Relaxed structures: Cmcm HfSi2(010) on Fm-3m Cu(111)

5 cells of HfSi2(010) on 12 of Cu(111), with [101] along [10-1]; the film is strained by +1.8% and −2.1% in the plane and +0.4% along its normal. The learned potential PET-MAD placed the film on the substrate, for up to three pairs of terminations. DFT then relaxed up to 6 Å on each side of the interface, with the rest of the substrate held and the rest of the film rigid, and the same atoms of each slab alone.

The interface (72 Cu, 20 Hf and 40 Si atoms), relaxed in r2SCAN+rVV10:
132
Lattice="5.0479 0 0 -2.5239 13.1148 0 0 0 38.4" pbc="T T F"
Cu 1.262 0.724 6.685
Cu 3.787 0.724 6.685
Cu 0.001 2.909 6.685
Cu 2.524 2.909 6.685
Cu 1.262 5.095 6.685
Cu 3.787 5.095 6.685
Cu 0.001 7.281 6.685
Cu 2.524 7.281 6.685
Cu -1.261 9.467 6.685
Cu 1.262 9.467 6.685
Cu 0.001 11.653 6.685
Cu 2.524 11.653 6.685
Cu 0 1.452 8.713
Cu 2.524 1.452 8.713
Cu 1.262 3.638 8.713
Cu 3.786 3.638 8.713
Cu 0 5.823 8.713
Cu 2.524 5.823 8.713
Cu -1.262 8.009 8.713
Cu 1.262 8.009 8.713
Cu 0 10.195 8.713
Cu 2.524 10.195 8.713
Cu -1.262 12.381 8.713
Cu 1.262 12.381 8.713
Cu 0.005 0.002 10.745
Cu 2.529 0.002 10.745
Cu 1.267 2.188 10.745
Cu 3.791 2.188 10.745
Cu 0.005 4.374 10.745
Cu 2.529 4.374 10.745
Cu -1.257 6.559 10.745
Cu 1.267 6.559 10.745
Cu 0.005 8.745 10.745
Cu 2.529 8.745 10.745
Cu -1.257 10.931 10.745
Cu 1.267 10.931 10.745
Cu 0.01 2.911 12.741
Cu 2.529 2.925 12.738
Cu 1.252 0.693 12.756
Cu 3.78 0.701 12.756
Cu 1.256 5.127 12.783
Cu 3.788 5.137 12.778
Cu 0.021 7.304 12.836
Cu 2.54 7.312 12.83
Cu 0.001 11.629 12.818
Cu 2.527 11.623 12.818
Cu -1.271 9.47 12.867
Cu 1.252 9.469 12.864
Cu -0.015 1.438 14.746
Cu 2.486 1.466 14.708
Cu 3.811 3.652 14.727
Cu 1.259 3.637 14.759
Cu 2.489 5.821 14.842
Cu 1.277 12.379 14.832
Cu -0.022 5.807 14.89
Cu -1.186 7.979 14.944
Cu -1.266 12.36 14.857
Cu 1.328 7.989 14.959
Cu -0.05 10.188 14.971
Cu 2.472 10.174 14.994
Cu 3.715 2.2 16.669
Cu 2.554 0.17 16.752
Cu 1.206 2.198 16.791
Cu 2.578 4.248 16.751
Cu 0.032 0.134 16.911
Cu 0.051 4.279 16.919
Cu 3.598 6.371 16.981
Cu 1.095 6.5 17.04
Cu 1.064 11.193 17.007
Cu 2.902 8.702 17.076
Cu 0.382 8.878 17.076
Cu -1.434 11.068 17.068
Si -0.402 2.238 18.715
Si -0.536 7.508 18.75
Si 1.875 4.937 18.779
Si 1.989 10.069 18.767
Si -0.647 12.655 18.8
Hf 2.083 2.239 19.528
Hf -0.627 4.896 19.578
Hf 1.98 7.504 19.605
Hf -0.543 10.077 19.608
Hf 1.897 12.694 19.58
Si 0.714 3.548 21.642
Si 0.713 0.927 21.651
Si 3.233 0.927 21.671
Si 3.233 3.547 21.675
Si 0.693 6.175 21.678
Si 3.219 6.172 21.684
Si 0.71 8.796 21.689
Si 3.232 8.788 21.696
Si -1.832 11.411 21.673
Si 0.694 11.415 21.69
Hf 4.49 2.236 23.801
Hf 1.966 4.859 23.801
Hf -0.558 7.482 23.801
Hf 1.966 10.105 23.801
Hf -0.558 12.728 23.801
Si 1.966 2.236 24.57
Si -0.558 4.859 24.57
Si 1.966 7.482 24.57
Si -0.558 10.105 24.57
Si 1.966 12.728 24.57
Si 0.708 0.923 26.117
Si 3.232 3.546 26.117
Si 0.708 6.168 26.117
Si 3.232 8.791 26.117
Si 0.708 11.414 26.117
Hf 3.232 0.924 26.889
Hf 0.709 3.546 26.889
Hf 3.232 6.17 26.889
Hf 0.708 8.792 26.889
Hf -1.816 11.415 26.889
Si 1.969 2.234 29.001
Si 4.494 2.239 29.001
Si -0.555 4.857 29.001
Si 1.97 4.862 29.001
Si -0.554 7.484 29.001
Si 1.969 7.48 29.001
Si -0.555 10.103 29.001
Si 1.97 10.107 29.001
Si -0.554 12.73 29.001
Si 1.969 12.726 29.001
Hf 0.704 0.924 31.072
Hf 3.228 3.547 31.072
Hf 0.704 6.17 31.072
Hf 3.228 8.793 31.072
Hf 0.704 11.415 31.072
Si 3.228 0.924 31.785
Si 0.704 3.547 31.785
Si 3.228 6.17 31.785
Si 0.704 8.793 31.785
Si -1.82 11.416 31.785

The strained slab of Cmcm HfSi2(010) alone (20 Hf and 40 Si atoms), relaxed in r2SCAN+rVV10:
60
Lattice="5.0479 0 0 -2.5239 13.1148 0 0 0 25.92" pbc="T T F"
Si 4.476 2.244 6.542
Si 1.952 4.867 6.543
Si -0.572 7.49 6.541
Si 1.952 10.113 6.542
Si -0.572 12.736 6.542
Hf 1.952 2.244 7.218
Hf -0.572 4.867 7.218
Hf 1.952 7.49 7.218
Hf -0.572 10.113 7.218
Hf 1.952 12.736 7.218
Si 0.689 0.932 9.307
Si 3.213 0.932 9.306
Si 0.69 3.555 9.306
Si 3.213 3.555 9.307
Si 0.689 6.178 9.307
Si 3.213 6.178 9.306
Si 0.689 8.801 9.306
Si 3.213 8.801 9.307
Si -1.834 11.424 9.306
Si 0.689 11.424 9.307
Hf 4.475 2.244 11.417
Hf 1.951 4.867 11.417
Hf -0.573 7.489 11.417
Hf 1.951 10.113 11.417
Hf -0.573 12.735 11.417
Si 1.951 2.244 12.186
Si -0.573 4.867 12.186
Si 1.951 7.49 12.186
Si -0.573 10.113 12.186
Si 1.951 12.736 12.186
Si 0.693 0.93 13.733
Si 3.217 3.553 13.733
Si 0.693 6.176 13.733
Si 3.217 8.799 13.733
Si 0.693 11.422 13.733
Hf 3.218 0.931 14.505
Hf 0.694 3.554 14.505
Hf 3.218 6.177 14.505
Hf 0.694 8.8 14.505
Hf -1.83 11.423 14.505
Si 1.954 2.242 16.617
Si 4.479 2.246 16.617
Si -0.57 4.865 16.617
Si 1.955 4.869 16.617
Si -0.569 7.492 16.617
Si 1.954 7.488 16.617
Si -0.57 10.111 16.617
Si 1.955 10.115 16.617
Si -0.569 12.738 16.617
Si 1.954 12.734 16.617
Hf 0.689 0.931 18.688
Hf 3.213 3.554 18.688
Hf 0.689 6.177 18.688
Hf 3.213 8.8 18.688
Hf 0.689 11.423 18.688
Si 3.213 0.932 19.401
Si 0.689 3.555 19.401
Si 3.213 6.178 19.401
Si 0.689 8.801 19.401
Si -1.835 11.424 19.401

The interface (72 Cu, 20 Hf and 40 Si atoms), relaxed in r2SCAN+rVV10:
132
Lattice="5.0479 0 0 -2.5239 13.1148 0 0 0 38.4" pbc="T T F"
Cu 1.262 0.724 6.99
Cu 3.787 0.724 6.99
Cu 0.001 2.909 6.99
Cu 2.524 2.909 6.99
Cu 1.262 5.095 6.99
Cu 3.787 5.095 6.99
Cu 0.001 7.281 6.99
Cu 2.524 7.281 6.99
Cu -1.261 9.467 6.99
Cu 1.262 9.467 6.99
Cu 0.001 11.653 6.99
Cu 2.524 11.653 6.99
Cu 0 1.452 9.018
Cu 2.524 1.452 9.018
Cu 1.262 3.638 9.018
Cu 3.786 3.638 9.018
Cu 0 5.823 9.018
Cu 2.524 5.823 9.018
Cu -1.262 8.009 9.018
Cu 1.262 8.009 9.018
Cu 0 10.195 9.018
Cu 2.524 10.195 9.018
Cu -1.262 12.381 9.018
Cu 1.262 12.381 9.018
Cu 0.005 0.002 11.05
Cu 2.529 0.002 11.05
Cu 1.267 2.188 11.05
Cu 3.791 2.188 11.05
Cu 0.005 4.374 11.05
Cu 2.529 4.374 11.05
Cu -1.257 6.559 11.05
Cu 1.267 6.559 11.05
Cu 0.005 8.745 11.05
Cu 2.529 8.745 11.05
Cu -1.257 10.931 11.05
Cu 1.267 10.931 11.05
Cu 1.268 0.709 13.1
Cu 3.795 0.711 13.099
Cu 0.007 2.899 13.082
Cu 2.53 2.903 13.071
Cu 1.27 5.096 13.065
Cu 3.792 5.097 13.066
Cu 0.008 7.311 13.102
Cu 2.533 7.303 13.1
Cu -1.254 9.487 13.116
Cu 1.27 9.487 13.115
Cu 0.009 11.669 13.137
Cu 2.533 11.657 13.142
Cu 0.004 1.42 15.138
Cu 2.528 1.43 15.114
Cu 1.265 3.628 15.103
Cu 3.789 3.628 15.102
Cu 0.002 5.825 15.08
Cu 2.525 5.822 15.091
Cu -1.267 8.034 15.185
Cu 1.273 8.034 15.184
Cu 0.004 10.206 15.186
Cu 2.526 10.179 15.215
Cu -1.27 12.382 15.248
Cu 1.279 12.383 15.246
Cu 1.274 2.183 17.101
Cu 3.784 2.182 17.102
Cu 2.529 4.342 17.147
Cu 0.003 4.36 17.146
Cu -1.253 6.514 17.099
Cu 1.257 6.513 17.101
Cu 2.53 0 17.32
Cu 0.003 8.717 17.297
Cu -1.265 10.91 17.259
Cu 1.273 10.909 17.259
Cu 2.527 8.629 17.544
Cu 0.006 0.076 17.561
Si 1.268 4.344 19.19
Si 3.792 4.34 19.194
Si 1.271 1.644 19.346
Si 3.793 1.643 19.347
Si -1.252 7.045 19.343
Si 1.272 7.045 19.344
Si -1.258 9.636 19.358
Si 1.274 9.636 19.36
Si -1.258 12.168 19.365
Si 1.272 12.167 19.363
Hf 2.529 0.386 21.444
Hf 0.007 3.031 21.376
Hf 2.532 5.658 21.377
Hf 0.011 8.307 21.439
Hf 2.531 10.902 21.493
Si 0.003 0.416 22.213
Si 2.529 3.03 22.175
Si 0.011 5.662 22.173
Si 2.537 8.274 22.211
Si 0.008 10.903 22.244
Si 3.794 4.346 23.735
Si 1.269 1.73 23.763
Si 1.27 6.962 23.761
Si -1.256 9.587 23.793
Si 1.272 12.219 23.795
Hf 3.794 1.723 24.512
Hf 1.27 4.346 24.512
Hf -1.254 6.969 24.512
Hf 1.27 9.592 24.512
Hf -1.254 12.215 24.512
Si 0.008 0.408 26.618
Si 2.531 0.412 26.616
Si 0.007 3.035 26.616
Si 2.531 3.031 26.618
Si 0.008 5.654 26.618
Si 2.531 5.658 26.616
Si 0.007 8.281 26.616
Si 2.531 8.277 26.618
Si 0.008 10.899 26.618
Si 2.531 10.904 26.616
Hf 1.266 1.72 28.692
Hf 3.79 4.343 28.692
Hf 1.266 6.966 28.692
Hf -1.258 9.589 28.692
Hf 1.266 12.212 28.692
Si 3.79 1.72 29.538
Si 1.266 4.343 29.538
Si -1.258 6.966 29.538
Si 1.266 9.589 29.538
Si -1.258 12.212 29.538
Si 2.527 0.407 31.314
Si 0.003 3.03 31.314
Si 2.527 5.653 31.314
Si 0.003 8.276 31.314
Si 2.527 10.899 31.314
Hf 0.003 0.407 31.541
Hf 2.527 3.03 31.541
Hf 0.003 5.653 31.541
Hf 2.527 8.276 31.541
Hf 0.003 10.899 31.541

The strained slab of Cmcm HfSi2(010) alone (20 Hf and 40 Si atoms), relaxed in r2SCAN+rVV10:
60
Lattice="5.0479 0 0 -2.5239 13.1148 0 0 0 25.6" pbc="T T F"
Si 1.271 6.971 6.65
Si 1.27 1.73 6.651
Si 3.796 1.729 6.669
Si 1.271 4.347 6.671
Si 3.796 4.349 6.653
Si -1.255 6.971 6.669
Si -1.254 9.6 6.652
Si 1.273 9.599 6.671
Si -1.254 12.214 6.67
Si 1.274 12.215 6.652
Hf 2.533 0.415 8.856
Hf 0.009 3.038 8.86
Hf 2.532 5.661 8.859
Hf 0.009 8.284 8.857
Hf 2.533 10.907 8.862
Si 0.009 0.415 9.502
Si 2.533 3.038 9.501
Si 0.008 5.661 9.502
Si 2.533 8.284 9.502
Si 0.009 10.907 9.501
Si 1.271 1.726 11.097
Si 3.794 4.349 11.097
Si 1.27 6.972 11.097
Si -1.253 9.595 11.097
Si 1.27 12.219 11.097
Hf 3.794 1.726 11.868
Hf 1.27 4.349 11.868
Hf -1.254 6.972 11.868
Hf 1.27 9.595 11.868
Hf -1.254 12.218 11.868
Si 0.008 0.411 13.973
Si 2.532 0.416 13.972
Si 0.008 3.039 13.972
Si 2.532 3.034 13.973
Si 0.008 5.657 13.973
Si 2.532 5.662 13.972
Si 0.008 8.285 13.972
Si 2.532 8.28 13.973
Si 0.008 10.903 13.973
Si 2.532 10.908 13.972
Hf 1.267 1.724 16.048
Hf 3.791 4.347 16.048
Hf 1.267 6.97 16.048
Hf -1.257 9.593 16.048
Hf 1.267 12.216 16.048
Si 3.791 1.724 16.894
Si 1.267 4.347 16.894
Si -1.257 6.97 16.894
Si 1.267 9.593 16.894
Si -1.257 12.216 16.894
Si 2.528 0.411 18.669
Si 0.004 3.034 18.669
Si 2.528 5.657 18.669
Si 0.004 8.28 18.669
Si 2.528 10.903 18.669
Hf 0.003 0.411 18.896
Hf 2.527 3.034 18.896
Hf 0.003 5.657 18.896
Hf 2.527 8.28 18.896
Hf 0.003 10.903 18.896

The interface (72 Cu, 20 Hf and 40 Si atoms), relaxed in r2SCAN+rVV10:
132
Lattice="5.0479 0 0 -2.5239 13.1148 0 0 0 38.4" pbc="T T F"
Cu 1.262 0.724 6.815
Cu 3.787 0.724 6.815
Cu 0.001 2.909 6.815
Cu 2.524 2.909 6.815
Cu 1.262 5.095 6.815
Cu 3.787 5.095 6.815
Cu 0.001 7.281 6.815
Cu 2.524 7.281 6.815
Cu -1.261 9.467 6.815
Cu 1.262 9.467 6.815
Cu 0.001 11.653 6.815
Cu 2.524 11.653 6.815
Cu 0 1.452 8.843
Cu 2.524 1.452 8.843
Cu 1.262 3.638 8.843
Cu 3.786 3.638 8.843
Cu 0 5.823 8.843
Cu 2.524 5.823 8.843
Cu -1.262 8.009 8.843
Cu 1.262 8.009 8.843
Cu 0 10.195 8.843
Cu 2.524 10.195 8.843
Cu -1.262 12.381 8.843
Cu 1.262 12.381 8.843
Cu 0.005 0.002 10.875
Cu 2.529 0.002 10.875
Cu 1.267 2.188 10.875
Cu 3.791 2.188 10.875
Cu 0.005 4.374 10.875
Cu 2.529 4.374 10.875
Cu -1.257 6.559 10.875
Cu 1.267 6.559 10.875
Cu 0.005 8.745 10.875
Cu 2.529 8.745 10.875
Cu -1.257 10.931 10.875
Cu 1.267 10.931 10.875
Cu 1.266 0.734 12.932
Cu 3.789 0.751 12.922
Cu 0.006 2.922 12.934
Cu 2.527 2.922 12.934
Cu 1.267 5.109 12.938
Cu 3.79 5.1 12.941
Cu 0.001 7.287 12.918
Cu 2.533 7.288 12.915
Cu -1.258 9.467 12.902
Cu 1.264 9.5 12.892
Cu -0.003 11.676 12.923
Cu 2.534 11.676 12.919
Cu 1.263 8.07 14.903
Cu -0.039 10.203 14.937
Cu 2.557 10.201 14.926
Cu 1.26 12.409 14.944
Cu 0.01 1.453 14.986
Cu 2.51 1.452 14.994
Cu 1.262 3.655 14.994
Cu 3.785 3.661 14.998
Cu -0.011 5.848 14.992
Cu 2.537 5.848 14.993
Cu -1.262 7.984 14.995
Cu -1.267 12.361 15.034
Cu 1.266 10.869 16.832
Cu 1.268 6.684 16.907
Cu 3.786 2.226 16.978
Cu -0.032 8.779 16.977
Cu 2.569 8.788 16.974
Cu 0.005 13.066 17.044
Cu 2.519 13.074 17.041
Cu 1.257 2.239 17.084
Cu 0.024 4.446 17.066
Cu 2.504 4.448 17.074
Cu -1.25 6.53 17.556
Cu -1.262 10.975 17.605
Si 3.79 0.835 18.921
Si 1.271 8.624 18.967
Hf 1.27 0.749 19.427
Hf 3.786 3.481 19.372
Hf 1.268 5.973 19.387
Hf 1.27 11.305 19.37
Hf -1.254 8.692 19.471
Si 1.266 3.371 20.04
Si 3.794 6.088 20.086
Si -1.258 11.281 20.15
Si -0.122 2.013 21.423
Si 0.131 7.442 21.459
Si 2.407 9.88 21.47
Si 0.126 12.695 21.458
Si 2.526 4.727 21.589
Hf 2.461 2.13 22.379
Hf 0.003 4.733 22.361
Hf 2.598 7.326 22.386
Hf -0.056 10.032 22.384
Hf 2.59 12.551 22.382
Si 1.266 0.799 24.469
Si 3.791 0.795 24.471
Si 1.267 3.418 24.471
Si 3.791 3.422 24.469
Si 1.267 6.045 24.469
Si 3.791 6.04 24.471
Si -1.257 8.668 24.469
Si 1.267 8.664 24.471
Si -1.257 11.286 24.471
Si 1.266 11.291 24.469
Hf 0.001 2.111 26.575
Hf 2.525 4.734 26.575
Hf 0.001 7.356 26.575
Hf 2.525 9.979 26.575
Hf 0.001 12.602 26.575
Si 2.525 2.111 27.345
Si 0.001 4.734 27.345
Si 2.525 7.357 27.345
Si 0.001 9.979 27.345
Si 2.525 12.602 27.345
Si 1.265 0.797 28.912
Si 3.789 3.42 28.912
Si 1.265 6.043 28.912
Si -1.259 8.665 28.912
Si 1.265 11.288 28.912
Hf 3.79 0.795 29.59
Hf 1.266 3.418 29.59
Hf 3.79 6.041 29.59
Hf 1.266 8.664 29.59
Hf -1.258 11.287 29.59
Si 0.009 2.102 31.744
Si 2.53 2.114 31.738
Si 0.006 4.737 31.738
Si 2.533 4.725 31.744
Si 0.009 7.348 31.744
Si 2.529 7.36 31.738
Si 0.006 9.983 31.738
Si 2.533 9.971 31.744
Si 0.009 12.594 31.744
Si 2.529 12.606 31.738

The strained slab of Cmcm HfSi2(010) alone (20 Hf and 40 Si atoms), relaxed in r2SCAN+rVV10:
60
Lattice="5.0479 0 0 -2.5239 13.1148 0 0 0 26.88" pbc="T T F"
Si 3.765 0.8 6.949
Si 1.286 8.722 6.931
Hf 1.242 0.81 7.747
Hf 1.262 11.313 7.706
Hf 3.746 3.353 7.802
Hf 1.303 6.176 7.8
Hf -1.239 8.715 7.755
Si 1.23 3.442 8.381
Si 3.819 6.084 8.369
Si -1.262 11.318 8.458
Si 0.134 12.75 9.747
Si -0.13 2.02 9.769
Si 0.13 7.499 9.772
Si 2.393 9.893 9.754
Si 2.525 4.764 9.901
Hf 2.443 2.164 10.734
Hf 0 4.763 10.699
Hf 2.605 7.361 10.735
Hf -0.071 10.074 10.726
Hf 2.598 12.567 10.726
Si 1.262 0.83 12.813
Si 3.787 0.826 12.815
Si 1.263 3.449 12.815
Si 3.786 3.453 12.813
Si 1.262 6.076 12.813
Si 3.787 6.072 12.815
Si -1.261 8.699 12.813
Si 1.263 8.695 12.815
Si -1.261 11.318 12.815
Si 1.262 11.322 12.813
Hf -0.003 2.142 14.919
Hf 2.521 4.765 14.919
Hf -0.003 7.388 14.919
Hf 2.521 10.011 14.919
Hf -0.003 12.634 14.919
Si 2.521 2.142 15.689
Si -0.003 4.765 15.689
Si 2.521 7.388 15.689
Si -0.003 10.011 15.689
Si 2.521 12.634 15.689
Si 1.261 0.828 17.256
Si 3.785 3.451 17.256
Si 1.261 6.074 17.256
Si -1.263 8.697 17.256
Si 1.261 11.32 17.256
Hf 3.786 0.827 17.934
Hf 1.262 3.449 17.934
Hf 3.786 6.072 17.934
Hf 1.262 8.695 17.934
Hf -1.262 11.318 17.934
Si 0.005 2.134 20.088
Si 2.526 2.145 20.082
Si 0.002 4.768 20.082
Si 2.529 4.757 20.088
Si 0.005 7.38 20.088
Si 2.526 7.391 20.082
Si 0.002 10.014 20.082
Si 2.529 10.003 20.088
Si 0.005 12.626 20.088
Si 2.525 12.637 20.082
